Relaxed structures from a DFT study of S on Si's site at the single Shockley stacking fault (3,1) on (0001) in SiC (P63mc); 4H polytype

They can include metastable forms, forms that only their symmetry keeps from distorting, and reference structures, such as a clean host or a free molecule. Many lattices were held, and may come from another functional. Learned potentials proposed many of the starting structures, and made any amorphous part.

A periodic cell with the fault and a point defect at one site (144 C, 1 S and 143 Si atoms), relaxed in r2SCAN:
288
Lattice="9.2277 -5.3276 0 0 10.6552 0 -1.538 -0.8879 30.2142" pbc="T T T"
Si 4.615 -2.664 0
Si 7.69 -2.664 0
Si 0.001 0 0
Si 3.077 0 0
Si 6.153 0 0.001
Si 1.539 2.664 0
Si 4.614 2.664 0.001
Si 7.69 2.664 0
Si 0.001 5.328 0
Si 3.077 5.328 0.001
Si 6.153 5.328 0
Si 1.539 7.991 0
C 4.617 -2.663 1.895
C 7.692 -2.663 1.895
C 0.003 0.001 1.895
C 3.079 0.001 1.895
C 6.155 0.001 1.895
C 1.541 2.665 1.895
C 4.617 2.665 1.895
C 7.692 2.665 1.895
C 0.003 5.328 1.895
C 3.079 5.329 1.895
C 6.154 5.328 1.895
C 1.541 7.992 1.895
Si 7.692 -4.439 2.519
Si 3.079 -1.775 2.519
Si 6.155 -1.775 2.519
Si 1.541 0.889 2.519
Si 4.617 0.889 2.519
Si 7.693 0.889 2.519
Si 0.003 3.553 2.519
Si 3.079 3.553 2.519
Si 6.155 3.553 2.519
Si 1.541 6.217 2.519
Si 4.617 6.217 2.519
Si 0.003 8.88 2.519
C 7.694 -4.438 4.408
C 3.08 -1.775 4.407
C 6.156 -1.775 4.408
C 1.542 0.889 4.407
C 4.618 0.889 4.407
C 7.694 0.889 4.408
C 0.004 3.553 4.407
C 3.08 3.553 4.407
C 6.156 3.553 4.407
C 1.542 6.217 4.408
C 4.618 6.217 4.408
C 0.004 8.881 4.407
Si 6.156 -3.55 5.039
Si 1.542 -0.887 5.038
Si 4.618 -0.887 5.038
Si 7.694 -0.886 5.038
Si 0.004 1.777 5.038
Si 3.08 1.777 5.037
Si 6.156 1.777 5.037
Si 1.542 4.441 5.038
Si 4.618 4.441 5.037
Si 7.694 4.441 5.038
Si 0.004 7.105 5.039
Si 3.08 7.105 5.038
C 6.156 -3.55 6.935
C 1.542 -0.886 6.932
C 4.618 -0.887 6.932
C 7.694 -0.886 6.933
C 0.004 1.777 6.932
C 3.08 1.777 6.932
C 6.156 1.778 6.932
C 1.542 4.441 6.932
C 4.618 4.441 6.932
C 7.695 4.442 6.933
C 0.004 7.105 6.935
C 3.08 7.105 6.933
Si 7.695 -4.438 7.558
Si 3.08 -1.774 7.556
Si 6.156 -1.774 7.558
Si 1.542 0.889 7.554
Si 4.619 0.889 7.553
Si 7.694 0.89 7.558
Si 0.004 3.553 7.556
Si 3.08 3.554 7.553
Si 6.157 3.554 7.555
Si 1.543 6.217 7.558
Si 4.618 6.217 7.558
Si 0.005 8.882 7.558
C 7.698 -4.437 9.448
C 3.082 -1.774 9.444
C 6.157 -1.772 9.447
C 1.545 0.891 9.445
C 4.619 0.891 9.443
C 7.694 0.891 9.447
C 0.005 3.554 9.444
C 3.082 3.554 9.443
C 6.159 3.555 9.443
C 1.544 6.217 9.447
C 4.619 6.217 9.447
C 0.007 8.884 9.448
Si 4.62 -2.662 10.078
Si 7.695 -2.66 10.078
Si 0.009 0.004 10.081
Si 3.083 0.002 10.071
Si 6.156 0.004 10.079
Si 1.543 2.668 10.071
Si 4.622 2.668 10.068
Si 7.697 2.668 10.078
Si 0.005 5.33 10.079
Si 3.082 5.328 10.079
Si 6.16 5.331 10.078
Si 1.545 7.993 10.078
C 4.619 -2.662 11.97
C 7.695 -2.656 11.97
C 0.015 0.008 11.987
C 3.084 0.003 11.972
C 6.151 0.009 11.983
C 1.545 2.669 11.972
C 4.626 2.67 11.965
C 7.7 2.671 11.97
C 0.005 5.331 11.97
C 3.084 5.322 11.982
C 6.163 5.332 11.97
C 1.548 7.992 11.97
Si 7.696 -4.43 12.6
Si 3.082 -1.78 12.598
Si 6.154 -1.773 12.597
Si 1.555 0.898 12.576
Si 4.611 0.904 12.57
Si 7.697 0.897 12.599
Si 3.089 3.541 12.57
Si 0 3.558 12.598
Si 6.166 3.56 12.597
Si 1.542 6.216 12.597
Si 4.625 6.217 12.599
Si 0.012 8.879 12.6
C 7.702 -4.431 14.48
C 3.08 -1.778 14.483
C 6.145 -1.758 14.478
C 1.574 0.908 14.512
C 4.581 0.928 14.505
C 7.686 0.894 14.479
C 3.095 3.504 14.505
C 0.001 3.557 14.483
C 6.167 3.56 14.48
C 1.551 6.201 14.478
C 4.617 6.209 14.479
C 0.014 8.885 14.48
Si 6.151 -3.547 15.105
Si 1.548 -0.914 15.125
Si 4.604 -0.905 15.126
Si 7.683 -0.877 15.109
Si -0.018 1.798 15.124
S 3.064 1.768 15.086
Si 6.177 1.804 15.121
Si 1.518 4.44 15.126
Si 4.65 4.447 15.121
Si 7.705 4.448 15.11
Si 0.004 7.1 15.105
Si 3.082 7.092 15.109
C 3.069 1.772 16.908
C 6.15 -3.552 16.991
C 1.533 -0.895 16.995
C 4.613 -0.891 16.994
C 7.685 -0.888 16.991
C -0.008 1.776 16.995
C 6.154 1.777 16.991
C 1.535 4.441 16.993
C 4.615 4.441 16.991
C 7.69 4.44 16.991
C -0.001 7.102 16.991
C 3.074 7.1 16.991
Si 4.61 -2.672 17.618
Si 7.679 -2.661 17.621
Si -0.007 -0.004 17.616
Si 3.073 -0.036 17.604
Si 6.149 -0.002 17.615
Si 1.505 2.679 17.604
Si 4.636 2.677 17.6
Si 7.693 2.668 17.617
Si -0.009 5.328 17.618
Si 3.073 5.327 17.615
Si 6.157 5.329 17.617
Si 1.535 7.981 17.622
C 4.605 -2.668 19.511
C 7.681 -2.668 19.513
C -0.01 -0.006 19.509
C 3.066 0.004 19.495
C 6.144 -0.005 19.508
C 1.536 2.654 19.494
C 4.594 2.653 19.49
C 7.681 2.659 19.511
C -0.008 5.322 19.511
C 3.067 5.324 19.508
C 6.142 5.323 19.511
C 1.529 7.986 19.513
Si 6.143 -3.557 20.141
Si 1.527 -0.892 20.136
Si 4.607 -0.892 20.134
Si 7.682 -0.893 20.14
Si -0.009 1.769 20.135
Si 3.066 1.77 20.137
Si 6.143 1.769 20.133
Si 1.531 4.436 20.134
Si 4.603 4.436 20.133
Si 7.68 4.434 20.139
Si -0.009 7.098 20.141
Si 3.068 7.099 20.14
C 6.144 -3.556 22.034
C 1.532 -0.891 22.03
C 4.604 -0.891 22.029
C 7.681 -0.892 22.033
C -0.006 1.773 22.03
C 3.068 1.772 22.029
C 6.142 1.773 22.028
C 1.53 4.433 22.029
C 4.606 4.432 22.028
C 7.683 4.436 22.033
C -0.008 7.099 22.034
C 3.068 7.098 22.033
Si 4.606 -2.668 22.657
Si 7.683 -2.668 22.657
Si -0.007 -0.004 22.656
Si 3.069 -0.004 22.656
Si 6.144 -0.003 22.655
Si 1.531 2.66 22.656
Si 4.606 2.659 22.656
Si 7.682 2.66 22.656
Si -0.007 5.323 22.657
Si 3.069 5.322 22.655
Si 6.145 5.323 22.656
Si 1.531 7.987 22.657
C 4.609 -2.666 24.545
C 7.685 -2.667 24.545
C -0.005 -0.003 24.544
C 3.071 -0.002 24.544
C 6.146 -0.002 24.544
C 1.533 2.661 24.544
C 4.608 2.661 24.544
C 7.684 2.661 24.545
C -0.004 5.324 24.545
C 3.071 5.324 24.544
C 6.146 5.324 24.545
C 1.533 7.989 24.545
Si 7.685 -4.443 25.175
Si 3.071 -1.778 25.176
Si 6.147 -1.778 25.175
Si 1.533 0.885 25.176
Si 4.609 0.885 25.176
Si 7.685 0.885 25.176
Si -0.004 3.549 25.176
Si 3.071 3.549 25.176
Si 6.147 3.549 25.176
Si 1.534 6.213 25.175
Si 4.609 6.213 25.175
Si -0.005 8.877 25.175
C 7.687 -4.442 27.071
C 3.073 -1.777 27.071
C 6.149 -1.777 27.071
C 1.535 0.886 27.071
C 4.611 0.886 27.071
C 7.687 0.886 27.071
C -0.002 3.55 27.071
C 6.149 3.55 27.071
C 3.073 3.55 27.071
C 1.536 6.214 27.071
C 4.611 6.214 27.071
C -0.003 8.878 27.071
Si 4.612 -2.665 27.695
Si 7.688 -2.665 27.695
Si -0.002 -0.002 27.695
Si 3.074 -0.001 27.695
Si 6.15 -0.001 27.695
Si 1.536 2.662 27.695
Si 4.612 2.662 27.695
Si 7.688 2.662 27.695
Si -0.002 5.326 27.695
Si 3.074 5.326 27.695
Si 6.15 5.326 27.695
Si 1.536 7.99 27.695
C 4.614 -2.664 29.584
C 7.69 -2.664 29.584
C 0 0 29.584
C 3.076 0 29.584
C 6.152 0 29.584
C 1.538 2.664 29.584
C 4.614 2.664 29.584
C 7.69 2.664 29.584
C 0.001 5.327 29.584
C 3.076 5.327 29.584
C 6.152 5.327 29.584
C 1.538 7.991 29.583

A periodic cell with the fault and a point defect at one site (144 C, 1 S and 143 Si atoms), relaxed in r2SCAN:
288
Lattice="9.2277 -5.3276 0 0 10.6552 0 -1.538 -0.8879 30.2142" pbc="T T T"
Si 4.614 -2.661 0.001
Si 7.691 -2.661 0.001
Si 0.001 0.003 0.002
Si 3.077 0.003 0.002
Si 6.153 0.003 0.002
Si 1.539 2.667 0.001
Si 4.615 2.667 0.001
Si 7.691 2.667 0.001
Si 0.001 5.331 0.002
Si 3.077 5.331 0.002
Si 6.153 5.331 0.001
Si 1.539 7.995 0.001
C 4.614 -2.657 1.894
C 7.691 -2.658 1.894
C 0.001 0.006 1.895
C 3.077 0.006 1.895
C 6.153 0.006 1.895
C 1.539 2.67 1.894
C 4.616 2.67 1.894
C 7.692 2.671 1.893
C 0.001 5.334 1.895
C 3.077 5.334 1.895
C 6.153 5.334 1.894
C 1.539 7.998 1.894
Si 7.691 -4.433 2.519
Si 3.077 -1.769 2.52
Si 6.152 -1.77 2.518
Si 1.539 0.894 2.519
Si 4.615 0.894 2.519
Si 7.691 0.896 2.519
Si 0.001 3.558 2.519
Si 3.077 3.558 2.519
Si 6.154 3.558 2.518
Si 1.539 6.223 2.519
Si 4.615 6.223 2.518
Si 0.002 8.886 2.52
C 7.691 -4.431 4.406
C 3.076 -1.766 4.408
C 6.151 -1.767 4.404
C 1.539 0.897 4.405
C 4.614 0.896 4.406
C 7.69 0.9 4.405
C 0 3.561 4.404
C 3.078 3.561 4.404
C 6.154 3.56 4.404
C 1.539 6.226 4.406
C 4.615 6.227 4.405
C 0.002 8.889 4.408
Si 6.154 -3.542 5.038
Si 1.539 -0.877 5.041
Si 4.614 -0.879 5.039
Si 7.687 -0.876 5.032
Si 0.001 1.785 5.037
Si 3.076 1.785 5.037
Si 6.151 1.786 5.038
Si 7.691 4.449 5.038
Si 1.539 4.45 5.035
Si 4.617 4.452 5.032
Si 0.001 7.114 5.04
Si 3.077 7.114 5.039
C 6.157 -3.54 6.933
C 1.538 -0.873 6.938
C 4.612 -0.879 6.933
C 7.683 -0.871 6.919
C 0.001 1.787 6.929
C 3.075 1.787 6.929
C 6.147 1.787 6.934
C 7.692 4.449 6.933
C 1.538 4.451 6.923
C 4.62 4.456 6.918
C 0 7.115 6.935
C 3.076 7.115 6.935
Si -0.009 3.569 7.542
Si 3.085 3.569 7.542
Si 7.695 -4.43 7.556
Si 3.074 -1.765 7.56
Si 6.154 -1.763 7.554
Si 1.538 0.907 7.563
Si 4.608 0.897 7.557
Si 7.686 0.9 7.555
Si 6.15 3.565 7.554
Si 1.538 6.222 7.557
Si 4.617 6.227 7.555
Si 0.001 8.891 7.559
C 6.152 -1.762 9.441
C 7.684 0.905 9.441
C -0.022 3.575 9.407
C 3.098 3.574 9.406
C 6.152 3.565 9.441
C 1.538 6.221 9.445
C 4.62 6.232 9.441
C 7.699 -4.432 9.454
C 3.073 -1.76 9.455
C 1.538 0.928 9.463
C 4.605 0.895 9.454
C 0.003 8.895 9.455
Si 4.62 -2.651 10.072
Si 7.698 -2.646 10.065
Si 0.021 0.022 10.063
Si 3.055 0.022 10.064
Si 6.148 0.012 10.07
Si 4.606 2.682 10.065
Si 7.684 2.676 10.073
Si 1.538 2.758 10.077
Si -0.005 5.335 10.078
Si 3.081 5.335 10.078
Si 6.156 5.34 10.069
Si 1.538 7.992 10.076
C 1.538 3.027 11.831
C 4.635 -2.65 11.967
C 7.7 -2.644 11.961
C 0.024 -0.057 12.009
C 3.052 -0.058 12.009
C 6.121 0.013 11.966
C 4.603 2.684 11.961
C 7.668 2.678 11.967
C 6.183 5.34 11.965
C -0.05 5.39 11.97
C 3.125 5.39 11.97
C 1.538 7.981 11.971
Si 7.699 -4.406 12.597
Si 3.082 -1.836 12.611
Si 6.158 -1.762 12.587
Si 4.605 0.922 12.597
Si 7.659 0.913 12.59
Si 0.017 3.606 12.553
Si 3.059 3.606 12.553
Si 6.146 3.565 12.587
Si 1.538 6.204 12.58
Si 4.644 6.241 12.59
Si -0.007 8.82 12.611
S 1.538 0.638 12.691
C 7.695 -4.449 14.476
C 3.083 -1.807 14.491
C 6.154 -1.783 14.477
C 1.538 0.795 14.488
C 4.609 0.879 14.477
C 7.679 0.879 14.481
C 0.003 3.546 14.462
C 3.073 3.546 14.462
C 6.15 3.545 14.477
C 1.538 6.201 14.477
C 4.625 6.207 14.48
C -0.007 8.848 14.491
Si 6.153 -3.558 15.105
Si 1.538 -0.966 15.131
Si 4.616 -0.904 15.104
Si 7.692 -0.898 15.097
Si -0.013 1.781 15.084
Si 3.089 1.782 15.084
Si 6.151 1.77 15.105
Si 1.538 4.425 15.095
Si 4.612 4.43 15.097
Si 7.687 4.424 15.104
Si -0.005 7.074 15.11
Si 3.081 7.074 15.109
C 6.154 -3.565 16.991
C 1.537 -0.918 17.006
C 4.614 -0.902 16.99
C 7.69 -0.903 16.988
C 0.011 1.754 16.972
C 3.063 1.754 16.973
C 6.148 1.762 16.991
C 1.537 4.425 16.988
C 4.611 4.424 16.988
C 7.688 4.426 16.99
C -0.002 7.084 16.996
C 3.077 7.084 16.996
Si 4.614 -2.679 17.622
Si 7.693 -2.679 17.614
Si -0.001 -0.02 17.619
Si 3.074 -0.02 17.619
Si 6.152 -0.015 17.62
Si 4.609 2.649 17.614
Si 7.688 2.648 17.622
Si 1.537 2.652 17.615
Si 0 5.31 17.623
Si 3.075 5.31 17.623
Si 6.149 5.313 17.62
Si 1.537 7.964 17.633
C 4.613 -2.677 19.513
C 7.692 -2.679 19.508
C -0.001 -0.013 19.511
C 3.075 -0.013 19.511
C 6.152 -0.014 19.512
C 1.537 2.65 19.508
C 4.609 2.649 19.508
C 7.688 2.651 19.513
C -0.001 5.313 19.515
C 3.075 5.313 19.515
C 6.149 5.314 19.512
C 1.537 7.974 19.521
Si 6.152 -3.565 20.141
Si 1.537 -0.901 20.143
Si 4.613 -0.9 20.142
Si 7.69 -0.902 20.142
Si 0 1.763 20.142
Si 3.073 1.763 20.142
Si 6.149 1.763 20.141
Si 1.537 4.426 20.143
Si 4.611 4.426 20.142
Si 7.688 4.427 20.142
Si -0.003 7.089 20.146
Si 3.076 7.089 20.146
C 6.151 -3.562 22.034
C 1.537 -0.898 22.035
C 4.612 -0.898 22.035
C 7.688 -0.899 22.034
C -0.001 1.766 22.034
C 3.074 1.766 22.034
C 6.15 1.766 22.034
C 1.537 4.429 22.036
C 4.613 4.429 22.035
C 7.689 4.43 22.035
C -0.002 7.093 22.037
C 3.076 7.093 22.037
Si 4.613 -2.673 22.661
Si 7.689 -2.673 22.66
Si -0.001 -0.009 22.66
Si 3.075 -0.009 22.661
Si 6.151 -0.01 22.66
Si 1.537 2.654 22.661
Si 4.612 2.654 22.66
Si 7.688 2.654 22.661
Si -0.002 5.317 22.661
Si 3.075 5.317 22.661
Si 6.151 5.318 22.66
Si 1.537 7.982 22.661
C 4.613 -2.669 24.547
C 7.689 -2.67 24.547
C -0.001 -0.006 24.547
C 3.075 -0.006 24.547
C 6.151 -0.006 24.547
C 1.537 2.658 24.547
C 4.613 2.658 24.547
C 7.689 2.658 24.547
C -0.001 5.322 24.548
C 3.075 5.322 24.547
C 6.151 5.322 24.547
C 1.537 7.986 24.547
Si 7.689 -4.445 25.179
Si 3.075 -1.781 25.179
Si 6.151 -1.781 25.179
Si 1.537 0.883 25.179
Si 4.613 0.883 25.179
Si 7.689 0.883 25.179
Si -0.001 3.546 25.179
Si 3.075 3.547 25.179
Si 6.151 3.547 25.179
Si 1.537 6.21 25.179
Si 4.613 6.211 25.179
Si -0.001 8.874 25.179
C 7.69 -4.441 27.072
C 3.076 -1.777 27.072
C 6.152 -1.777 27.072
C 1.538 0.886 27.072
C 4.614 0.886 27.072
C 7.69 0.886 27.072
C 0 3.55 27.073
C 3.076 3.55 27.072
C 6.152 3.55 27.072
C 1.538 6.214 27.072
C 4.614 6.214 27.072
C 0 8.878 27.072
Si 4.614 -2.665 27.697
Si 7.69 -2.665 27.697
Si 0 -0.001 27.697
Si 3.076 -0.001 27.697
Si 6.152 -0.001 27.697
Si 1.538 2.663 27.697
Si 4.614 2.663 27.697
Si 7.69 2.663 27.696
Si 0 5.327 27.697
Si 3.076 5.327 27.697
Si 6.152 5.327 27.697
Si 1.538 7.99 27.697
C 4.615 -2.661 29.584
C 7.691 -2.661 29.584
C 0.001 0.002 29.584
C 3.077 0.002 29.584
C 6.153 0.003 29.584
C 1.539 2.666 29.584
C 4.615 2.666 29.584
C 7.691 2.667 29.583
C 0.001 5.33 29.584
C 3.077 5.33 29.584
C 6.153 5.33 29.584
C 1.539 7.994 29.584

A periodic cell with the fault and a point defect at one site (144 C, 1 S and 143 Si atoms), relaxed in r2SCAN:
288
Lattice="9.2277 -5.3276 0 0 10.6552 0 -1.538 -0.8879 30.2142" pbc="T T T"
Si 7.687 -2.666 0
Si 3.073 -0.002 0
Si 6.149 -0.002 0
Si 9.225 -0.002 0
Si 1.535 2.662 0
Si 4.611 2.662 -0.001
Si 7.687 2.662 0
Si 3.073 5.325 0
Si 6.149 5.326 0
Si 9.225 5.326 0
Si 1.535 7.989 0
Si 4.611 7.989 0
C 4.608 -2.668 1.893
C 7.684 -2.668 1.893
C -0.006 -0.004 1.893
C 3.07 -0.004 1.893
C 6.146 -0.004 1.893
C 1.532 2.66 1.893
C 4.608 2.659 1.893
C 7.684 2.66 1.893
C -0.006 5.323 1.893
C 3.07 5.323 1.893
C 6.146 5.323 1.893
C 1.532 7.987 1.893
Si 7.683 -4.444 2.517
Si 3.07 -1.781 2.517
Si 6.146 -1.78 2.517
Si 1.532 0.883 2.517
Si 4.608 0.883 2.517
Si 7.683 0.883 2.517
Si -0.006 3.547 2.517
Si 3.07 3.547 2.517
Si 6.145 3.547 2.517
Si 1.532 6.211 2.517
Si 4.607 6.211 2.517
Si -0.006 8.875 2.517
C 7.68 -4.446 4.404
C 3.067 -1.783 4.403
C 6.142 -1.782 4.404
C 1.529 0.881 4.403
C 4.605 0.881 4.404
C 7.68 0.881 4.403
C -0.009 3.545 4.403
C 3.067 3.545 4.404
C 6.142 3.545 4.404
C 1.529 6.208 4.403
C 4.604 6.209 4.404
C -0.009 8.872 4.404
Si 6.141 -3.558 5.035
Si 1.528 -0.895 5.034
Si 4.604 -0.895 5.035
Si 7.68 -0.895 5.035
Si -0.01 1.769 5.034
Si 3.066 1.769 5.035
Si 6.142 1.769 5.035
Si 1.529 4.432 5.035
Si 4.604 4.433 5.035
Si 7.68 4.433 5.035
Si -0.01 7.095 5.035
Si 3.066 7.096 5.035
C 6.138 -3.559 6.928
C 1.526 -0.897 6.926
C 4.602 -0.896 6.929
C 7.677 -0.897 6.928
C -0.012 1.768 6.926
C 3.064 1.767 6.928
C 6.14 1.767 6.929
C 1.526 4.431 6.929
C 4.602 4.431 6.929
C 7.678 4.431 6.928
C -0.012 7.093 6.928
C 3.063 7.095 6.928
Si 7.676 -4.447 7.551
Si 3.063 -1.784 7.553
Si 6.139 -1.784 7.554
Si 1.525 0.879 7.551
Si 4.601 0.879 7.553
Si 7.677 0.878 7.553
Si -0.012 3.543 7.552
Si 3.064 3.543 7.553
Si 6.14 3.543 7.552
Si 1.526 6.206 7.554
Si 4.6 6.207 7.553
Si -0.012 8.869 7.55
C 7.673 -4.446 9.434
C 3.062 -1.785 9.44
C 6.137 -1.783 9.443
C 1.521 0.877 9.435
C 4.598 0.879 9.442
C 7.675 0.877 9.442
C -0.014 3.542 9.44
C 3.061 3.541 9.442
C 6.139 3.543 9.441
C 1.526 6.205 9.443
C 4.598 6.206 9.442
C -0.013 8.867 9.434
Si 4.599 -2.672 10.073
Si 7.676 -2.673 10.072
Si -0.019 -0.012 10.066
Si 3.055 -0.009 10.071
Si 6.136 -0.007 10.074
Si 1.521 2.648 10.072
Si 4.6 2.655 10.067
Si 7.678 2.654 10.07
Si -0.013 5.317 10.073
Si 3.063 5.315 10.074
Si 6.139 5.321 10.07
Si 1.524 7.982 10.072
C -0.025 -0.015 11.943
C 4.6 -2.672 11.966
C 7.675 -2.669 11.966
C 3.052 -0.008 11.963
C 6.133 -0.002 11.979
C 1.52 2.646 11.963
C 4.603 2.657 11.969
C 7.678 2.653 11.961
C -0.013 5.318 11.966
C 3.065 5.311 11.979
C 6.137 5.322 11.962
C 1.527 7.981 11.966
Si 7.679 -4.449 12.589
Si 3.062 -1.781 12.59
Si 6.137 -1.782 12.589
Si 1.507 0.869 12.624
Si 4.579 0.881 12.565
Si 7.681 0.883 12.593
Si -0.011 3.54 12.591
Si 3.053 3.523 12.565
Si 6.151 3.55 12.586
Si 1.526 6.205 12.589
Si 4.606 6.209 12.594
Si -0.013 8.874 12.589
C 1.444 0.833 14.441
C 7.663 -4.432 14.477
C 3.06 -1.781 14.477
C 6.139 -1.76 14.478
C 4.657 0.891 14.481
C 7.7 0.88 14.481
C -0.012 3.539 14.477
C 3.1 3.587 14.481
C 6.167 3.56 14.47
C 1.545 6.196 14.477
C 4.612 6.227 14.481
C -0.007 8.852 14.477
Si 6.146 -3.543 15.101
Si 1.52 -0.861 15.079
Si 4.586 -0.911 15.107
Si 7.686 -0.891 15.102
Si 0.015 1.746 15.079
Si 6.193 1.802 15.119
Si 1.504 4.426 15.107
Si 7.702 4.447 15.093
Si 4.657 4.461 15.119
Si 0.005 7.094 15.101
Si 3.072 7.101 15.102
S 3.528 2.037 15.287
C 6.154 -3.541 16.991
C 1.536 -0.89 16.981
C 4.615 -0.881 16.987
C 7.693 -0.887 16.99
C -0.003 1.775 16.981
C 3.108 1.795 17.021
C 6.177 1.778 17.002
C 1.544 4.437 16.987
C 7.696 4.444 16.989
C 4.628 4.461 17.002
C 0.01 7.1 16.991
C 3.078 7.106 16.99
Si 4.616 -2.663 17.62
Si 7.694 -2.661 17.615
Si 0.007 0.004 17.614
Si 3.067 -0.023 17.606
Si 6.163 0.004 17.623
Si 1.513 2.668 17.606
Si 4.664 2.693 17.633
Si 7.709 2.669 17.625
Si 0.001 5.33 17.62
Si 3.085 5.335 17.623
Si 6.166 5.343 17.625
Si 1.542 7.994 17.615
C 4.62 -2.658 19.512
C 7.699 -2.659 19.511
C 0.006 0.004 19.51
C 3.083 0.013 19.499
C 6.158 0.005 19.514
C 1.553 2.664 19.498
C 4.633 2.675 19.523
C 7.701 2.669 19.517
C 0.008 5.33 19.512
C 3.083 5.332 19.514
C 6.162 5.336 19.517
C 1.546 7.997 19.511
Si 6.161 -3.545 20.143
Si 1.543 -0.881 20.137
Si 4.621 -0.882 20.139
Si 7.697 -0.885 20.142
Si 0.008 1.777 20.137
Si 3.09 1.785 20.139
Si 6.164 1.781 20.148
Si 1.547 4.443 20.139
Si 4.624 4.449 20.148
Si 7.698 4.445 20.145
Si 0.01 7.108 20.143
Si 3.081 7.109 20.142
C 6.157 -3.546 22.036
C 1.545 -0.883 22.031
C 4.617 -0.883 22.032
C 7.695 -0.885 22.035
C 0.007 1.78 22.031
C 3.082 1.78 22.032
C 6.16 1.779 22.039
C 1.543 4.441 22.032
C 4.62 4.446 22.039
C 7.695 4.444 22.037
C 0.006 7.106 22.036
C 3.081 7.107 22.034
Si 4.618 -2.66 22.659
Si 7.696 -2.66 22.659
Si 0.006 0.004 22.658
Si 3.08 0.004 22.658
Si 6.157 0.003 22.66
Si 1.544 2.667 22.658
Si 4.62 2.668 22.659
Si 7.697 2.667 22.662
Si 0.005 5.33 22.659
Si 3.08 5.332 22.66
Si 6.158 5.333 22.662
Si 1.543 7.996 22.659
C 4.616 -2.661 24.546
C 7.693 -2.662 24.546
C 0.003 0.003 24.546
C 3.079 0.003 24.545
C 6.154 0.002 24.547
C 1.541 2.666 24.545
C 4.616 2.666 24.546
C 7.693 2.666 24.548
C 0.003 5.33 24.546
C 3.078 5.33 24.547
C 6.155 5.33 24.548
C 1.541 7.994 24.546
Si 7.693 -4.437 25.178
Si 3.078 -1.773 25.178
Si 6.154 -1.774 25.178
Si 1.541 0.89 25.177
Si 4.616 0.89 25.178
Si 7.692 0.89 25.178
Si 0.003 3.554 25.178
Si 3.078 3.554 25.178
Si 6.154 3.554 25.178
Si 1.54 6.218 25.178
Si 4.616 6.218 25.178
Si 0.003 8.882 25.178
C 7.69 -4.439 27.071
C 3.076 -1.776 27.071
C 6.151 -1.776 27.071
C 1.538 0.888 27.071
C 4.613 0.888 27.071
C 7.689 0.888 27.071
C 0 3.552 27.071
C 3.075 3.552 27.071
C 6.151 3.552 27.072
C 1.537 6.216 27.071
C 4.613 6.216 27.071
C 0 8.88 27.071
Si 4.613 -2.664 27.696
Si 7.689 -2.664 27.696
Si 0 0 27.696
Si 3.075 0 27.695
Si 6.151 0 27.695
Si 1.537 2.664 27.695
Si 4.613 2.664 27.696
Si 7.689 2.664 27.695
Si -0.001 5.328 27.695
Si 3.075 5.328 27.695
Si 6.151 5.328 27.695
Si 1.537 7.992 27.696
C 4.611 -2.666 29.583
C 7.687 -2.665 29.583
C -0.002 -0.002 29.583
C 3.073 -0.002 29.582
C 6.149 -0.002 29.583
C 1.535 2.662 29.583
C 4.611 2.662 29.583
C 7.687 2.662 29.583
C -0.002 5.326 29.583
C 3.073 5.326 29.583
C 6.149 5.326 29.583
C 1.536 7.99 29.583
